Relaxed crystal structures

Sc2NiZn16 (R3m), relaxed in r2SCAN:
{"group": "R3m", "cell": {"a": 8.681, "c": 12.831}, "sites": [["Sc", "3a", 0, 0, 0], ["Sc", "3a", 0, 0, 0.3408], ["Ni", "3a", 0, 0, 0.5672], ["Zn", "3a", 0, 0, 0.7642], ["Zn", "9b", 0.1627, 0.8373, 0.4996], ["Zn", "9b", 0.165, 0.835, 0.1504], ["Zn", "9b", 0.1731, 0.8269, 0.8492], ["Zn", "18c", 0.0385, 0.3714, 0.332]]}

NiScF7 (Imma), relaxed in r2SCAN:
{"group": "Imma", "cell": {"a": 7.447, "b": 10.447, "c": 6.185}, "sites": [["Sc", "4c", 0.25, 0.25, 0.25], ["Ni", "4a", 0, 0, 0], ["F", "4e", 0, 0.25, 0.3633], ["F", "8h", 0, 0.9868, 0.2829], ["F", "16j", 0.1707, 0.1204, 0.0194]]}

NiSc2F10 (C2/m), relaxed in r2SCAN:
{"group": "C2/m", "cell": {"a": 8.006, "b": 7.721, "c": 6.767, "beta": 116.52}, "sites": [["Sc", "4f", 0.25, 0.25, 0.5], ["Ni", "2a", 0, 0, 0], ["F", "4i", 0.2931, 0, 0.5849], ["F", "4h", 0, 0.2491, 0.5], ["F", "8j", 0.1482, 0.1663, 0.1762], ["F", "4i", 0.1276, 0, 0.846]]}

Ni3ScF15 (P-1), no spin, relaxed in r2SCAN:
{"group": "P-1", "cell": {"a": 5.139, "b": 5.278, "c": 9.054, "alpha": 81.19, "beta": 85.32, "gamma": 91.13}, "sites": [["Sc", "1a", 0, 0, 0], ["Ni", "1e", 0.5, 0.5, 0], ["Ni", "2i", 0.1843, 0.2122, 0.3474], ["F", "1b", 0, 0, 0.5], ["F", "2i", 0.2265, 0.3296, 0.9456], ["F", "2i", 0.6718, 0.2065, 0.0297], ["F", "2i", 0.0797, 0.0067, 0.2086], ["F", "2i", 0.3635, 0.4434, 0.2004], ["F", "2i", 0.2799, 0.3968, 0.4744], ["F", "2i", 0.9077, 0.389, 0.3128], ["F", "2i", 0.456, 0.021, 0.3633]]}

NiScF7 (P21), relaxed in r2SCAN:
{"group": "P2_1", "cell": {"a": 5.434, "b": 5.1, "c": 7.833, "beta": 107.72}, "sites": [["Sc", "2a", 0.3726, 0.25, 0.2986], ["Ni", "2a", 0.8389, 0.7609, 0.2245], ["F", "2a", 0.6567, 0.4658, 0.2112], ["F", "2a", 0.5527, 0.9477, 0.1893], ["F", "2a", 1.0133, 0.0588, 0.23], ["F", "2a", 0.1294, 0.5785, 0.25], ["F", "2a", 0.9079, 0.7759, 0.4558], ["F", "2a", 0.7814, 0.7563, 0.9847], ["F", "2a", 0.5426, 0.471, 0.5122]]}

Ni3ScF15 (R32), relaxed in r2SCAN:
{"group": "R32", "cell": {"a": 11.268, "c": 7.891}, "sites": [["Sc", "3b", 0, 0, 0.5], ["Ni", "9d", 0.4407, 0, 0], ["F", "9e", 0.3487, 0, 0.5], ["F", "18f", 0.5344, 0.1847, 0.9968], ["F", "18f", 0.5476, 0.003, 0.1571]]}

Ni3ScF15 (C2), no spin, relaxed in r2SCAN:
{"group": "C2", "cell": {"a": 26.467, "b": 4.795, "c": 7, "beta": 99.2}, "sites": [["Sc", "4c", 0.8065, 0.4945, 0.5446], ["Ni", "4c", -0.0005, 0.4936, 0.7513], ["Ni", "4c", 0.9066, -0.0074, 0.6597], ["Ni", "4c", 0.202, 0.533, 0.9474], ["F", "2a", 0, 0.3628, 0], ["F", "2b", 0, 0.6202, 0.5], ["F", "4c", 0.0322, 0.786, 0.8387], ["F", "4c", 0.0553, 0.3151, 0.7468], ["F", "4c", 0.9667, 0.1601, 0.6448], ["F", "4c", 0.9369, 0.6742, 0.7634], ["F", "4c", 0.9075, 0.1312, 0.8908], ["F", "4c", 0.9038, 0.8492, 0.4282], ["F", "4c", 0.8447, 0.8392, 0.6664], ["F", "4c", 0.8741, 0.2967, 0.5549], ["F", "4c", 0.7624, 0.1762, 0.4483], ["F", "4c", 0.8015, 0.3789, 0.822], ["F", "4c", 0.795, 0.6873, 0.2819], ["F", "4c", 0.236, 0.8472, 0.0665], ["F", "4c", 0.1696, 0.2562, 0.8281], ["F", "4c", 0.1457, 0.7069, 0.954]]}

Ni3ScF15 (P63), relaxed in r2SCAN:
{"group": "P6_3", "cell": {"a": 10.394, "c": 5.288}, "sites": [["Sc", "2b", "1/3", "2/3", 0.7507], ["Ni", "6c", 0.3861, 0.0012, -0.006], ["F", "6c", 0.461, 0.0022, 0.3198], ["F", "6c", 0.2441, 0.0005, 0.1591], ["F", "6c", 0.3081, 0.0056, 0.7122], ["F", "6c", 0.4985, 0.201, 0.0059], ["F", "6c", 0.2951, 0.801, -0.015]]}

Ni3ScF15 (P63/mcm), relaxed in r2SCAN:
{"group": "P6_3/mcm", "cell": {"a": 8.458, "c": 11.405}, "sites": [["Sc", "2b", 0, 0, 0], ["Ni", "6g", 0.237, 0, 0.25], ["F", "6g", 0.811, 0, 0.25], ["F", "12k", 0.2114, 0, 0.0917], ["F", "12j", 0.4625, 0.1659, 0.25]]}
